Relaxed crystal structures

TcBr4 (P2/c), relaxed in r2SCAN+rVV10:
{"group": "P2/c", "cell": {"a": 6.422, "b": 7.44, "c": 6.344, "beta": 108.39}, "sites": [["Tc", "2e", 0, 0.1416, 0.25], ["Br", "4g", 0.7668, 0.1174, 0.5049], ["Br", "4g", 0.2478, 0.3613, 0.4735]]}

TcBr3 (P-62m), relaxed in r2SCAN+rVV10:
{"group": "P-62m", "cell": {"a": 6.446, "c": 6.061}, "sites": [["Tc", "2e", 0, 0, 0.2278], ["Br", "3f", 0.3252, 0, 0], ["Br", "3g", 0.6999, 0, 0.5]]}

TcBr4 (I4/mmm), relaxed in r2SCAN+rVV10:
{"group": "I4/mmm", "cell": {"a": 5.168, "c": 10.537}, "sites": [["Tc", "2a", 0, 0, 0], ["Br", "4c", 0, 0.5, 0], ["Br", "4e", 0, 0, 0.2309]]}

CsTcBr3 (Pm-3m), relaxed in r2SCAN+rVV10:
{"group": "Pm-3m", "cell": {"a": 5.469}, "sites": [["Cs", "1b", 0.5, 0.5, 0.5], ["Tc", "1a", 0, 0, 0], ["Br", "3d", 0.5, 0, 0]]}

CsTcBr3 (Pm-3m), relaxed in HSE06:
{"group": "Pm-3m", "cell": {"a": 5.556}, "sites": [["Cs", "1b", 0.5, 0.5, 0.5], ["Tc", "1a", 0, 0, 0], ["Br", "3d", 0.5, 0, 0]]}

PdTcBr6 (R3), relaxed in r2SCAN+rVV10:
{"group": "R3", "cell": {"a": 6.498, "c": 18.017}, "sites": [["Tc", "3a", 0, 0, 0.3333], ["Pd", "3a", 0, 0, 0.6656], ["Br", "9b", 0.3423, 0.9879, 0.0804], ["Br", "9b", 0.6474, 0.9841, 0.9191]]}

Cs2TcBr5 (P4/mmm), relaxed in r2SCAN+rVV10:
{"group": "P4/mmm", "cell": {"a": 7.427, "c": 5.523}, "sites": [["Cs", "2e", 0, 0.5, 0.5], ["Tc", "1a", 0, 0, 0], ["Br", "1b", 0, 0, 0.5], ["Br", "4j", 0.2424, 0.2424, 0]]}

PdTcBr6 (C2/m), relaxed in r2SCAN+rVV10:
{"group": "C2/m", "cell": {"a": 6.447, "b": 11.179, "c": 6.323, "beta": 92.93}, "sites": [["Pd", "2a", 0, 0, 0], ["Tc", "2c", 0, 0, 0.5], ["Br", "4i", 0.3159, 0, 0.7522], ["Br", "8j", 0.158, 0.1574, 0.2722]]}

Cs2TcBr4Cl (P4/mmm), relaxed in r2SCAN+rVV10:
{"group": "P4/mmm", "cell": {"a": 7.548, "c": 5.05}, "sites": [["Cs", "2e", 0, 0.5, 0.5], ["Tc", "1a", 0, 0, 0], ["Cl", "1b", 0, 0, 0.5], ["Br", "4j", 0.2393, 0.2393, 0]]}

Cs2TcI5 (P4/mmm), relaxed in r2SCAN+rVV10:
{"group": "P4/mmm", "cell": {"a": 7.982, "c": 5.878}, "sites": [["Cs", "2e", 0, 0.5, 0.5], ["Tc", "1a", 0, 0, 0], ["I", "1b", 0, 0, 0.5], ["I", "4j", 0.2446, 0.2446, 0]]}
